Relaxed structures from a DFT study of the aqueous cleavage of the Si-C bond of Si(OH)F2-CH3 (a cluster model of a low-k organosilicate) by OH⁻; 3 further explicit waters

They can include metastable forms and fragments. Learned potentials proposed many of the starting structures.

The reactants' complex (1 C, 2 F, 11 H, 5 O and 1 Si atoms, charge -1, singlet), relaxed in B3LYP-D4 in a continuum of water:
20
pbc="F F F"
O 0.003 -0.399 0.07
Si 0.321 -1.868 -0.4
F 1.254 -2.644 0.696
F -1.026 -2.795 -0.369
C 1.105 -2.095 -2.052
O 0.445 1.894 -1.309
O -0.783 2.938 1.211
O -2.374 0.722 0.466
O 1.102 1.005 2.042
H 0.879 0.584 2.885
H 2.07 -1.565 -2.092
H 1.283 -3.16 -2.269
H 0.456 -1.682 -2.841
H 0.326 1.003 -0.889
H -0.078 2.382 1.614
H 0.088 2.491 -0.626
H -1.519 0.223 0.324
H -2.801 0.286 1.217
H 0.719 0.405 1.34
H -1.469 2.271 0.982

The products' complex (1 C, 2 F, 11 H, 5 O and 1 Si atoms, charge -1, singlet), relaxed in B3LYP-D4 in a continuum of water:
20
pbc="F F F"
O 2.969 0.562 -1.669
Si 1.49 0.411 -0.895
F 0.65 0.422 -2.384
F 2.319 0.394 0.615
C -0.675 -0.55 2.542
O 0.621 1.78 -0.432
O -1.873 -1.387 -0.898
O -2.163 1.417 -0.632
O 0.841 -1.116 -0.585
H 2.888 0.606 -2.632
H 0.298 -0.149 2.858
H -0.537 -1.559 2.128
H -1.353 -0.597 3.407
H -0.888 -1.338 -0.821
H -1.205 1.622 -0.563
H -2.038 -1.683 -1.805
H 0.846 2.088 0.458
H -2.173 0.441 -0.743
H -1.105 0.104 1.77
H 1.091 -1.469 0.281

An intermediate (1 C, 2 F, 11 H, 5 O and 1 Si atoms, charge -1, singlet), relaxed in B3LYP-D4 in a continuum of water:
20
pbc="F F F"
O 1.872 -0.293 0.207
Si 0.793 0.952 -0.188
F 1.61 2.007 0.959
F -0.058 -0.195 -1.197
C 1.13 2.065 -1.655
O -2.625 -0.604 1.413
O -0.636 1.126 0.711
O 0.932 -2.825 0.936
O -1.514 -2.367 -0.437
H 2.542 -0.009 0.846
H 1.664 1.504 -2.44
H 1.723 2.955 -1.4
H 0.177 2.399 -2.098
H -3.462 -0.207 1.128
H -0.523 1.733 1.457
H -1.928 0.046 1.144
H 1.298 -1.945 0.693
H 0.044 -2.816 0.519
H -0.999 -1.637 -0.841
H -2.042 -1.89 0.243
